Relaxed structures: I4/mmm Bi2O2Se(101) on Fd-3m Si(100)

4 cells of Bi2O2Se(101) on 7 of Si(100), with [13-1] along [01-3]; the film is strained by +4.5% and −0.9% in the plane and −1.1% along its normal. The learned potential PET-MAD placed the film on the substrate, for up to three pairs of terminations. DFT then relaxed up to 6 Å on each side of the interface, with the rest of the substrate held and the rest of the film rigid, and the same atoms of each slab alone.

The interface (48 Bi, 14 H, 48 O, 24 Se and 119 Si atoms), relaxed in r2SCAN+rVV10:
253
Lattice="3.8403 7.6806 0 -11.5209 3.8403 0 0 0 60.48" pbc="T T F"
H -1.918 1.659 7.39
H -9.598 5.5 7.39
H -5.758 5.5 7.39
H -1.918 5.5 7.39
H 1.923 5.5 7.39
H -5.758 9.34 7.39
H -1.918 9.34 7.39
H -9.606 3.691 8.54
H -5.766 3.69 8.54
H -1.926 3.691 8.54
H -9.606 7.531 8.54
H -5.766 7.531 8.54
H -1.926 7.531 8.54
H 1.915 7.531 8.54
Si -5.761 2.223 8.764
Si -1.92 2.223 8.764
Si -9.601 6.063 8.764
Si -5.761 6.063 8.764
Si -1.92 6.063 8.764
Si 1.92 6.063 8.764
Si -5.761 9.904 8.764
Si -3.842 1.895 10.055
Si -0.001 1.895 10.055
Si -7.682 5.736 10.055
Si -3.842 5.736 10.055
Si -0.001 5.736 10.055
Si -7.682 9.576 10.055
Si -3.842 9.576 10.055
Si -7.68 3.818 11.412
Si -3.84 3.818 11.412
Si 0 3.818 11.412
Si -7.68 7.658 11.412
Si -3.84 7.658 11.412
Si 0 7.658 11.412
Si -7.68 11.498 11.412
Si -9.601 3.842 12.768
Si -5.761 3.842 12.768
Si -1.921 3.842 12.768
Si 1.92 3.842 12.768
Si -5.761 7.683 12.768
Si -1.921 7.683 12.768
Si 1.92 7.683 12.768
Si -5.76 1.92 14.122
Si -1.92 1.92 14.122
Si -9.601 5.76 14.122
Si -5.76 5.76 14.122
Si -1.92 5.76 14.122
Si 1.92 5.76 14.122
Si -5.76 9.601 14.122
Si -3.84 1.92 15.48
Si 0 1.92 15.48
Si -7.681 5.76 15.48
Si -3.84 5.76 15.48
Si 0 5.76 15.48
Si -7.681 9.601 15.48
Si -3.84 9.601 15.48
Si 0 0 16.838
Si -7.681 3.84 16.838
Si -3.84 3.84 16.838
Si 0 3.84 16.838
Si -7.681 7.681 16.838
Si -3.84 7.681 16.838
Si 0 7.681 16.838
Si -9.601 3.84 18.195
Si -5.76 3.84 18.195
Si -1.92 3.84 18.195
Si 1.92 3.84 18.195
Si -5.76 7.681 18.195
Si -1.92 7.681 18.195
Si 1.92 7.681 18.195
Si -5.76 1.92 19.553
Si -1.92 1.92 19.553
Si -9.601 5.76 19.553
Si -5.76 5.76 19.553
Si -1.92 5.76 19.553
Si 1.92 5.76 19.553
Si -5.76 9.601 19.553
Si -3.84 1.92 20.911
Si 0 1.92 20.911
Si -7.681 5.76 20.911
Si -3.84 5.76 20.911
Si 0 5.76 20.911
Si -7.681 9.601 20.911
Si -3.84 9.601 20.911
Si 0 0 22.269
Si -7.681 3.84 22.269
Si -3.84 3.84 22.269
Si 0 3.84 22.269
Si -7.681 7.681 22.269
Si -3.84 7.681 22.269
Si 0 7.681 22.269
Si -9.601 3.84 23.626
Si -5.76 3.84 23.626
Si -1.92 3.84 23.626
Si 1.92 3.84 23.626
Si -5.76 7.681 23.626
Si -1.92 7.681 23.626
Si 1.92 7.681 23.626
Si -5.76 1.92 24.984
Si -1.92 1.92 24.984
Si -9.601 5.76 24.984
Si -5.76 5.76 24.984
Si -1.92 5.76 24.984
Si 1.92 5.76 24.984
Si -5.76 9.601 24.984
Si -3.833 1.842 26.326
Si -0.01 1.897 26.345
Si -3.844 5.699 26.345
Si -7.679 5.806 26.319
Si -3.848 9.681 26.341
Si 0.001 5.805 26.354
Si -7.674 9.578 26.386
Si -0.035 3.859 27.627
Si -3.832 7.706 27.591
Si -3.836 3.719 27.675
Si -7.674 3.956 27.737
Si 3.817 7.664 27.748
Si -7.713 7.643 27.778
Si 0.059 7.685 27.816
Si -1.914 3.779 29.029
Si 1.805 3.834 29.047
Si -1.973 7.693 29.011
Si -5.711 3.87 29.068
Si -9.637 4.003 29.122
Si -5.718 7.561 29.079
Si 1.98 7.665 29.261
Si -4.986 9.621 29.788
Si -2.473 5.764 30.194
Si -2.604 9.595 30.253
Si -4.958 5.734 30.381
Si -1.301 1.959 30.508
Si 1.857 5.659 30.521
Si -10.342 5.892 30.521
Bi -0.438 5.103 31.931
O -2.532 9.65 31.895
O -1.974 2.18 31.995
O -9.737 6.228 31.995
Bi -7.939 7.714 32.039
Bi -4.729 3.839 32.507
Bi -4.747 10.163 32.657
O -5.907 8.337 32.879
Se -7.28 11.365 33.604
Se -6.966 4.754 33.727
Se 0.409 6.912 33.725
Se -3.22 5.736 33.849
Bi -1.74 1.697 34.083
O -8.506 8.014 34.075
O -4.28 2.526 34.428
O -0.259 3.322 34.444
O -4.089 9.248 34.526
Bi -9.764 6.475 34.933
Bi -5.464 7.527 34.868
Bi -1.654 8.492 35.088
Bi -8.313 9.939 35.92
Bi -0.773 4.908 35.979
Bi -8.326 3.27 36.146
Bi -4.467 4.152 36.068
O -6.314 9.149 36.306
O 1.354 4.208 36.414
O -6.276 2.524 36.488
O -2.431 3.462 36.458
Se 0.168 7.9 37.198
Se 0.289 0.859 37.285
Se -7.423 5.851 37.321
Se -3.585 6.92 37.329
O -4.484 3.491 38.25
O -0.644 4.451 38.25
O -8.324 9.251 38.25
O -4.484 10.211 38.25
Bi -2.314 2.817 38.643
Bi 1.526 3.777 38.643
Bi -6.155 8.577 38.643
Bi -2.314 9.537 38.643
Bi -8.787 4.286 39.674
Bi -4.947 5.246 39.674
Bi -1.106 6.206 39.674
Bi 2.734 7.167 39.674
O -6.615 3.612 40.064
O -2.775 4.572 40.064
O 1.065 5.532 40.064
O -6.615 10.333 40.064
Se 0.038 2.202 40.986
Se -7.643 7.002 40.986
Se -3.802 7.962 40.986
Se 0.038 8.922 40.986
O -8.676 3.676 41.91
O -4.836 4.636 41.91
O -0.996 5.596 41.91
O 2.845 6.556 41.91
Bi -6.507 3.002 42.303
Bi -2.667 3.962 42.303
Bi 1.174 4.922 42.303
Bi -6.507 9.722 42.303
Bi -1.458 0.631 43.334
Bi -9.139 5.431 43.334
Bi -5.299 6.391 43.334
Bi -1.458 7.351 43.334
O -10.808 3.797 43.725
O -6.968 4.757 43.725
O -3.127 5.717 43.725
O 0.713 6.677 43.725
Se -4.155 2.387 44.647
Se -0.314 3.347 44.647
Se -7.995 8.147 44.647
Se -4.155 9.107 44.647
O -9.029 4.82 45.57
O -5.188 5.78 45.57
O -1.348 6.741 45.57
O 2.492 7.701 45.57
Bi -6.859 4.146 45.963
Bi -3.019 5.106 45.963
Bi 0.821 6.066 45.963
Bi -6.859 10.867 45.963
Bi -1.811 1.775 46.994
Bi -9.491 6.576 46.994
Bi -5.651 7.536 46.994
Bi -1.811 8.496 46.994
O 0.361 1.101 47.385
O -7.32 5.902 47.385
O -3.48 6.862 47.385
O 0.361 7.822 47.385
Se -4.507 3.531 48.307
Se -0.667 4.492 48.307
Se -8.347 9.292 48.307
Se -4.507 10.252 48.307
O -1.653 1.14 49.23
O -9.334 5.94 49.23
O -5.494 6.9 49.23
O -1.653 7.861 49.23
Bi -11.098 4.147 49.529
Bi -7.257 5.107 49.529
Bi -3.417 6.067 49.529
Bi 0.423 7.027 49.529
Bi -2.113 2.752 50.83
Bi 1.728 3.712 50.83
Bi -5.953 8.513 50.83
Bi -2.113 9.473 50.83
O 0.109 2.121 51.068
O -7.571 6.921 51.068
O -3.731 7.881 51.068
O 0.109 8.841 51.068
Se -8.585 3.727 51.939
Se -4.745 4.687 51.939
Se -0.905 5.647 51.939
Se 2.935 6.607 51.939
O -1.878 1.99 52.855
O -9.559 6.79 52.855
O -5.718 7.75 52.855
O -1.878 8.71 52.855
Bi 0.159 1.245 53.046
Bi -7.522 6.046 53.046
Bi -3.681 7.006 53.046
Bi 0.159 7.966 53.046

The strained slab of I4/mmm Bi2O2Se(101) alone (48 Bi, 48 O and 24 Se atoms), relaxed in r2SCAN+rVV10:
120
Lattice="3.8403 7.6806 0 -11.5209 3.8403 0 0 0 33.6" pbc="T T F"
Bi -4.319 3.277 6.564
Bi -0.479 4.237 6.563
Bi -8.159 9.037 6.564
Bi -4.319 9.998 6.564
O -2.253 2.546 6.76
O 1.587 3.506 6.76
O -6.093 8.307 6.76
O -2.253 9.267 6.76
Se -10.858 3.665 7.639
Se -7.018 4.625 7.639
Se -3.178 5.585 7.639
Se 0.663 6.545 7.638
O -4.234 2.409 8.538
O -0.393 3.369 8.537
O -8.075 8.169 8.539
O -4.234 9.129 8.538
Bi -2.022 1.799 8.776
Bi -9.703 6.599 8.776
Bi -5.863 7.56 8.776
Bi -2.023 8.52 8.776
Bi -8.369 3.289 10.093
Bi -4.529 4.249 10.093
Bi -0.689 5.209 10.093
Bi -8.37 10.01 10.093
O -6.31 2.434 10.382
O -2.47 3.394 10.382
O 1.371 4.354 10.382
O -6.311 9.155 10.382
Se 0.383 0.975 11.337
Se -7.298 5.776 11.337
Se -3.457 6.736 11.337
Se 0.383 7.696 11.337
O -4.479 3.474 12.235
O -0.639 4.434 12.235
O -8.32 9.234 12.235
O -4.479 10.194 12.235
Bi -2.31 2.8 12.627
Bi 1.53 3.76 12.627
Bi -6.15 8.56 12.627
Bi -2.31 9.52 12.627
Bi -8.782 4.269 13.659
Bi -4.942 5.229 13.659
Bi -1.102 6.189 13.659
Bi 2.738 7.149 13.659
O -6.611 3.595 14.049
O -2.771 4.555 14.049
O 1.07 5.515 14.049
O -6.611 10.316 14.049
Se 0.042 2.185 14.971
Se -7.638 6.985 14.971
Se -3.798 7.945 14.971
Se 0.042 8.905 14.971
O -8.672 3.658 15.895
O -4.832 4.618 15.895
O -0.991 5.579 15.895
O 2.849 6.538 15.895
Bi -6.502 2.984 16.288
Bi -2.662 3.944 16.288
Bi 1.178 4.904 16.288
Bi -6.502 9.705 16.288
Bi -1.454 0.613 17.319
Bi -9.135 5.414 17.319
Bi -5.294 6.374 17.319
Bi -1.454 7.334 17.319
O -10.803 3.78 17.709
O -6.963 4.74 17.709
O -3.123 5.7 17.709
O 0.717 6.66 17.709
Se -4.15 2.369 18.631
Se -0.31 3.329 18.631
Se -7.99 8.13 18.631
Se -4.15 9.09 18.631
O -9.024 4.803 19.555
O -5.184 5.763 19.555
O -1.344 6.723 19.555
O 2.497 7.683 19.555
Bi -6.855 4.129 19.948
Bi -3.014 5.089 19.948
Bi 0.826 6.049 19.948
Bi -6.855 10.85 19.948
Bi -1.806 1.758 20.979
Bi -9.487 6.559 20.979
Bi -5.647 7.519 20.979
Bi -1.806 8.479 20.979
O 0.365 1.084 21.37
O -7.315 5.885 21.37
O -3.475 6.845 21.37
O 0.365 7.805 21.37
Se -4.502 3.514 22.292
Se -0.662 4.474 22.292
Se -8.343 9.275 22.292
Se -4.502 10.235 22.292
O -1.649 1.123 23.214
O -9.33 5.923 23.214
O -5.489 6.883 23.214
O -1.649 7.843 23.214
Bi -11.093 4.13 23.514
Bi -7.253 5.09 23.514
Bi -3.412 6.05 23.514
Bi 0.428 7.01 23.514
Bi -2.108 2.735 24.815
Bi 1.732 3.695 24.815
Bi -5.949 8.496 24.815
Bi -2.108 9.456 24.815
O 0.114 2.104 25.053
O -7.567 6.904 25.053
O -3.727 7.864 25.053
O 0.114 8.824 25.053
Se -8.581 3.709 25.924
Se -4.741 4.669 25.924
Se -0.9 5.629 25.924
Se 2.94 6.589 25.924
O -1.874 1.972 26.84
O -9.554 6.773 26.84
O -5.714 7.733 26.84
O -1.874 8.693 26.84
Bi 0.163 1.228 27.031
Bi -7.517 6.028 27.031
Bi -3.677 6.989 27.031
Bi 0.163 7.949 27.031
